Relaxed surfaces of PrNi5Sn (P63/mmc)

Miller indices refer to the conventional cell with roughly a = 4.9 Å, c = 19.7 Å. A slab's termination, or an adsorbate's site, needn't be the most stable one. Unless it was free, the lattice is the bulk crystal's, which may come from another functional.

A (0001) slab (40 Ni, 8 Pr and 8 Sn atoms), relaxed in r2SCAN:
56
Lattice="4.9074 0 0 0 8.4999 0 0 0 35.1788" pbc="T T F"
Pr 0 0.05 8.081
Ni 2.454 1.402 8.836
Ni 0 5.734 8.846
Sn 2.454 6.722 9.212
Sn 0 3.034 9.276
Ni 1.215 0.706 10.707
Ni 3.692 0.706 10.707
Ni 2.454 2.838 10.703
Ni 1.229 4.932 10.736
Ni 3.678 4.932 10.736
Ni 0 7.104 10.737
Pr 0 2.817 12.635
Pr 2.454 7.092 12.606
Ni 0 0.004 12.714
Ni 2.454 1.441 12.71
Ni 2.454 4.242 12.731
Ni 0 5.642 12.723
Ni 1.227 0.705 14.707
Ni 3.681 0.705 14.707
Ni 2.454 2.835 14.725
Ni 1.23 4.957 14.717
Ni 3.678 4.957 14.717
Ni 0 7.084 14.702
Sn 0 2.832 15.865
Sn 2.454 7.083 15.855
Ni 2.454 1.411 16.728
Ni 0 5.67 16.731
Pr 2.454 4.251 17.595
Pr 0 8.499 17.584
Ni 2.454 7.08 18.448
Ni 0 2.839 18.451
Sn 2.454 1.417 19.314
Sn 0 5.667 19.324
Ni 0 1.415 20.454
Ni 1.227 3.544 20.472
Ni 3.68 3.544 20.472
Ni 2.454 5.665 20.477
Ni 1.224 7.792 20.462
Ni 3.683 7.792 20.462
Ni 0 0.008 22.448
Pr 2.454 1.433 22.544
Ni 0 2.809 22.469
Ni 2.454 4.245 22.465
Ni 2.454 7.107 22.456
Pr 0 5.657 22.573
Ni 2.454 5.645 24.442
Ni 1.224 7.817 24.443
Ni 3.683 7.817 24.443
Ni 0 1.412 24.476
Ni 1.238 3.543 24.472
Ni 3.669 3.543 24.472
Sn 2.454 1.216 25.903
Sn 0 6.028 25.967
Ni 0 2.848 26.343
Ni 2.454 7.016 26.333
Pr 2.454 4.199 27.098

A (0001) slab (20 Ni, 4 Pr and 4 Sn atoms, net moment 1.1 μB), relaxed in r2SCAN with the first 14 atoms held:
28
Lattice="4.9074 0 0 -2.4537 4.25 0 0 0 34.303" pbc="T T F"
Ni 0 0 12.685
Ni 2.454 1.417 12.685
Pr 0 2.833 12.685
Ni 1.225 0.707 14.698
Ni 3.682 0.707 14.698
Ni 2.454 2.835 14.698
Sn 0 2.833 15.875
Ni 2.454 1.417 16.714
Pr 0 0 17.589
Ni 0 2.833 18.465
Sn 2.454 1.417 19.304
Ni 0 1.415 20.481
Ni -1.229 3.543 20.481
Ni 1.229 3.543 20.481
Pr 0 0 7.905
Ni 2.454 1.417 8.728
Sn 0 2.833 9.416
Ni 1.22 0.704 10.676
Ni 3.688 0.704 10.676
Ni 2.454 2.842 10.676
Ni 0 0 22.483
Pr 2.454 1.417 22.506
Ni 0 2.833 22.498
Ni 0 1.4 24.483
Ni -1.241 3.55 24.483
Ni 1.241 3.55 24.483
Sn 2.454 1.417 25.876
Ni 0 2.833 26.319

A (10-10) slab (60 Ni, 12 Pr and 12 Sn atoms), relaxed in r2SCAN:
84
Lattice="4.9074 0 0 0 19.6188 0 0 0 26.8932" pbc="T T F"
Sn 0 11.502 7.72
Pr 0 14.714 7.697
Sn 0 17.926 7.72
Ni 2.454 12.573 7.841
Ni 2.454 16.855 7.841
Ni 0 4.905 8.036
Ni 0 0.823 8.291
Ni 0 8.986 8.291
Ni 1.208 2.883 8.617
Ni 3.699 2.883 8.617
Ni 1.208 6.926 8.617
Ni 3.699 6.926 8.617
Ni 2.454 4.905 8.872
Pr 2.454 0.026 9.078
Pr 2.454 9.784 9.078
Ni 2.454 14.714 9.136
Ni 1.225 12.724 9.849
Ni 3.683 12.724 9.849
Ni 1.225 16.704 9.849
Ni 3.683 16.704 9.849
Ni 0 10.691 10.54
Ni 0 14.714 10.501
Ni 0 18.738 10.54
Ni 2.454 2.985 10.639
Ni 2.454 6.825 10.639
Sn 0 1.702 10.722
Pr 0 4.905 10.693
Sn 0 8.108 10.722
Ni 2.454 0.898 11.961
Ni 2.454 8.912 11.961
Sn 2.454 11.493 11.965
Ni 0 12.694 11.96
Pr 2.454 14.714 11.981
Ni 0 16.734 11.96
Sn 2.454 17.935 11.965
Ni 2.454 4.905 12.136
Ni 1.229 2.883 12.798
Ni 3.678 2.883 12.798
Ni 1.229 6.926 12.798
Ni 3.678 6.926 12.798
Pr 0 0 13.447
Pr 0 9.81 13.447
Ni 0 14.714 13.385
Ni 0 4.905 13.51
Ni 1.229 12.693 14.097
Ni 3.678 12.693 14.097
Ni 1.229 16.736 14.097
Ni 3.678 16.736 14.097
Ni 2.454 14.714 14.759
Sn 2.454 1.684 14.93
Ni 0 2.884 14.935
Pr 2.454 4.905 14.913
Ni 0 6.925 14.935
Sn 2.454 8.126 14.93
Ni 2.454 10.707 14.933
Ni 2.454 18.721 14.933
Sn 0 11.511 16.172
Pr 0 14.714 16.201
Sn 0 17.917 16.172
Ni 2.454 12.794 16.256
Ni 2.454 16.635 16.256
Ni 0 0.881 16.356
Ni 0 4.905 16.394
Ni 0 8.928 16.356
Ni 1.225 2.914 17.045
Ni 3.683 2.914 17.045
Ni 1.225 6.895 17.045
Ni 3.683 6.895 17.045
Ni 2.454 4.905 17.758
Pr 2.454 9.836 17.817
Pr 2.454 19.592 17.817
Ni 2.454 14.714 18.023
Ni 1.208 12.693 18.278
Ni 3.699 12.693 18.278
Ni 1.208 16.735 18.278
Ni 3.699 16.735 18.278
Ni 0 10.632 18.602
Ni 0 18.796 18.602
Ni 0 14.714 18.861
Ni 2.454 2.765 19.055
Ni 2.454 7.044 19.055
Sn 0 1.693 19.175
Pr 0 4.905 19.196
Sn 0 8.117 19.175

A (10-11) slab (60 Ni, 12 Pr and 12 Sn atoms, net moment 0.4 μB), relaxed in r2SCAN with the first 31 atoms held:
84
Lattice="4.9074 0 0 2.4537 20.0738 0 0 0 27.9387" pbc="T T F"
Ni 2.454 1.627 11.852
Pr 2.454 8.687 11.934
Ni 2.454 15.748 12.016
Pr 4.907 3.594 12.28
Sn 4.907 16.899 12.263
Ni 2.454 5.562 12.704
Ni 4.907 19.43 12.811
Sn 4.907 6.712 12.955
Ni 2.454 13.481 12.972
Ni 3.679 11.364 13.237
Ni 6.136 11.364 13.237
Ni 4.907 9.243 13.504
Ni 2.454 3.294 13.664
Ni 1.225 1.176 13.931
Ni 3.682 1.176 13.931
Pr 2.454 18.274 14.01
Ni 3.679 15.298 14.089
Ni 6.136 15.298 14.089
Ni 4.907 13.181 14.357
Ni 2.454 7.232 14.517
Ni 1.225 5.111 14.784
Ni 3.682 5.111 14.784
Ni 4.907 2.994 15.049
Sn 2.454 9.763 15.066
Ni 4.907 17.118 15.21
Ni 4.907 10.913 15.317
Pr 2.454 12.881 15.741
Sn 4.907 19.65 15.758
Ni 4.907 0.727 16.005
Pr 4.907 7.787 16.087
Ni 4.907 14.848 16.169
Pr 4.907 9.743 7.941
Ni 4.907 16.693 8.028
Sn 2.454 17.605 8.142
Pr 2.454 4.388 8.205
Ni 4.907 6.478 8.605
Sn 2.454 7.578 8.727
Ni 4.907 14.35 8.874
Ni 4.907 0.066 9.131
Ni 3.714 12.192 9.158
Ni 6.101 12.192 9.158
Ni 2.454 10.104 9.384
Ni 4.907 4.159 9.499
Ni 2.454 14.144 9.703
Ni 1.195 2.076 9.845
Ni 3.713 2.076 9.845
Pr 4.907 19.188 9.756
Ni 3.698 16.179 9.976
Ni 6.117 16.179 9.976
Ni 4.907 8.16 10.327
Ni 1.228 6.016 10.609
Ni 3.68 6.016 10.609
Ni 2.454 3.9 10.864
Sn 4.907 10.637 10.996
Ni 2.454 18.01 11.005
Ni 2.454 11.827 11.151
Pr 4.907 13.776 11.577
Sn 4.907 0.43 11.682
Sn 2.454 16.039 16.333
Pr 2.454 2.73 16.435
Ni 4.907 4.617 16.83
Ni 2.454 18.525 17.001
Ni 4.907 12.587 17.153
Sn 2.454 5.904 17.276
Ni 3.678 10.48 17.401
Ni 6.137 10.48 17.401
Ni 2.454 8.383 17.795
Ni 1.238 0.282 18.036
Ni 3.669 0.282 18.036
Ni 4.907 2.33 18.199
Ni 3.651 14.41 18.177
Ni 6.164 14.41 18.177
Pr 4.907 17.355 18.252
Ni 4.907 6.372 18.501
Ni 2.454 12.351 18.52
Ni 1.238 4.2 18.828
Ni 3.67 4.2 18.828
Ni 2.454 16.418 18.889
Ni 2.454 2.066 19.143
Sn 4.907 8.872 19.208
Ni 2.454 10.134 19.416
Pr 4.907 12.086 19.822
Sn 2.454 18.94 19.875
Ni 4.907 19.856 19.996

A (10-12) slab (60 Ni, 12 Pr and 12 Sn atoms, net moment 0.2 μB), relaxed in r2SCAN with the first 31 atoms held:
84
Lattice="4.9074 0 0 0 21.3809 0 0 0 27.1107" pbc="T T F"
Ni 0 12.217 11.531
Pr 0 9.001 11.68
Pr 2.454 19.691 11.68
Ni 0 5.785 11.828
Ni 1.229 1.245 12.18
Ni 3.679 1.245 12.18
Ni 0 3.374 12.33
Sn 2.454 6.865 12.298
Pr 2.454 14.065 12.33
Ni 0 18.325 12.631
Ni 0 15.911 13.132
Ni 2.454 9.241 13.328
Ni 1.225 11.373 13.478
Ni 3.682 11.373 13.478
Ni 2.454 2.811 13.63
Ni 0 13.501 13.63
Sn 2.454 16.992 13.598
Sn 0 20.701 13.661
Ni 1.229 4.939 13.781
Ni 3.679 4.939 13.781
Ni 0 7.071 13.931
Ni 2.454 0.401 14.127
Ni 2.454 19.369 14.628
Pr 0 2.248 14.929
Ni 2.454 12.938 14.929
Sn 0 9.448 14.961
Ni 1.225 15.067 15.079
Ni 3.682 15.067 15.079
Ni 2.454 10.527 15.431
Pr 2.454 7.311 15.579
Pr 0 18.002 15.579
Pr 0 0.243 7.889
Pr 2.454 10.787 7.983
Ni 2.454 7.574 8.054
Sn 0 8.441 8.3
Ni 1.257 2.974 8.412
Ni 3.65 2.974 8.412
Ni 2.454 5.101 8.51
Pr 0 15.617 8.505
Ni 2.454 20.016 8.923
Ni 2.454 17.632 9.286
Ni 0 4.694 9.435
Ni 0 10.885 9.472
Sn 0 18.698 9.528
Ni 1.252 13.023 9.619
Ni 3.656 13.023 9.619
Sn 2.454 1.017 9.799
Ni 2.454 15.145 9.753
Ni 1.231 6.711 9.909
Ni 3.677 6.711 9.909
Ni 2.454 8.842 10.046
Ni 0 2.166 10.237
Ni 0 21.095 10.622
Pr 2.454 3.963 11.038
Ni 0 14.635 10.989
Sn 2.454 11.122 11.146
Ni 1.219 16.765 11.149
Ni 3.689 16.765 11.149
Ni 2.454 4.089 15.691
Ni 1.24 20.929 16.095
Ni 3.668 20.929 16.095
Pr 0 12.39 16.213
Ni 2.454 1.658 16.289
Sn 0 5.206 16.361
Ni 2.454 16.525 16.698
Ni 2.454 14.13 17.002
Ni 1.217 9.593 17.33
Ni 3.69 9.593 17.33
Ni 0 7.466 17.437
Ni 0 1.167 17.505
Ni 1.229 3.244 17.577
Ni 3.678 3.244 17.577
Sn 0 15.345 17.606
Ni 2.454 5.451 17.679
Ni 2.454 11.581 17.749
Sn 2.454 18.889 17.759
Ni 0 20.129 17.951
Ni 0 17.783 18.167
Ni 0 11.218 18.707
Pr 2.454 0.569 18.756
Ni 1.211 13.275 18.803
Ni 3.697 13.275 18.803
Sn 2.454 7.837 18.871
Ni 0 8.913 19.262

A (10-13) slab (60 Ni, 12 Pr and 12 Sn atoms, net moment 1.3 μB), relaxed in r2SCAN with the first 37 atoms held:
84
Lattice="4.9074 0 0 2.4537 23.3977 0 0 0 27.8089" pbc="T T F"
Ni 3.679 15.956 11.802
Ni 6.136 15.956 11.802
Ni 2.454 1.797 11.894
Ni 4.907 22.736 11.983
Ni 4.907 20.272 12.074
Ni 1.229 3.87 12.398
Ni 3.679 3.87 12.398
Pr 2.454 13.11 12.488
Ni 2.454 8.187 12.668
Pr 2.454 18.766 12.785
Ni 4.907 5.947 12.902
Pr 4.907 1.025 13.082
Ni 1.225 10.264 13.172
Ni 3.682 10.264 13.172
Ni 4.907 17.26 13.496
Ni 4.907 14.796 13.587
Ni 4.907 12.338 13.676
Ni 3.679 21.576 13.768
Ni 6.136 21.576 13.768
Ni 2.454 2.714 14.177
Sn 2.454 15.785 14.227
Ni 2.454 0.253 14.27
Sn 4.907 8.119 14.313
Pr 2.454 5.909 14.567
Sn 4.907 3.7 14.82
Ni 2.454 11.566 14.864
Sn 4.907 19.432 14.907
Ni 2.454 9.105 14.956
Ni 3.682 13.64 15.366
Ni 6.132 13.64 15.366
Ni 2.454 20.42 15.547
Ni 2.454 22.879 15.458
Ni 2.454 17.956 15.638
Ni 1.225 1.554 15.962
Ni 3.682 1.554 15.962
Pr 4.907 10.794 16.052
Ni 4.907 5.871 16.232
Sn 2.454 0.448 7.912
Ni 4.907 1.466 8.503
Ni 2.454 22.497 8.763
Pr 4.907 20.905 9.225
Ni 4.907 10.587 9.395
Pr 2.454 3.32 9.477
Ni 3.652 12.603 9.751
Ni 6.163 12.603 9.751
Ni 2.454 19.537 10.036
Ni 2.454 14.694 10.174
Ni 2.454 17.175 10.182
Ni 1.232 0.497 10.276
Ni 3.676 0.497 10.276
Sn 2.454 10.379 10.459
Sn 4.907 17.953 10.572
Ni 4.907 2.59 10.657
Ni 4.907 5.037 10.7
Pr 4.907 8.24 11.025
Ni 4.907 14.092 11.016
Sn 2.454 5.988 11.245
Sn 2.454 21.717 11.342
Ni 4.907 11.502 11.479
Ni 2.454 3.617 16.508
Pr 4.907 16.521 16.486
Ni 1.225 7.94 16.74
Ni 3.682 7.94 16.74
Pr 4.907 22.14 16.666
Ni 2.454 14.866 16.975
Ni 2.454 12.486 17.133
Ni 3.696 19.274 17.236
Ni 6.119 19.274 17.236
Ni 2.454 9.979 17.25
Ni 4.907 0.329 17.662
Sn 2.454 5.838 17.9
Sn 4.907 13.565 17.874
Pr 4.907 3.584 18.11
Ni 2.454 20.999 18.254
Ni 4.907 6.815 18.45
Ni 4.907 9.28 18.452
Sn 2.454 1.464 18.708
Ni 1.197 11.317 18.75
Ni 3.711 11.317 18.75
Ni 4.907 20.569 18.875
Ni 3.702 22.636 19.38
Ni 6.113 22.636 19.38
Pr 2.454 8.535 19.564
Ni 4.907 1.237 19.756
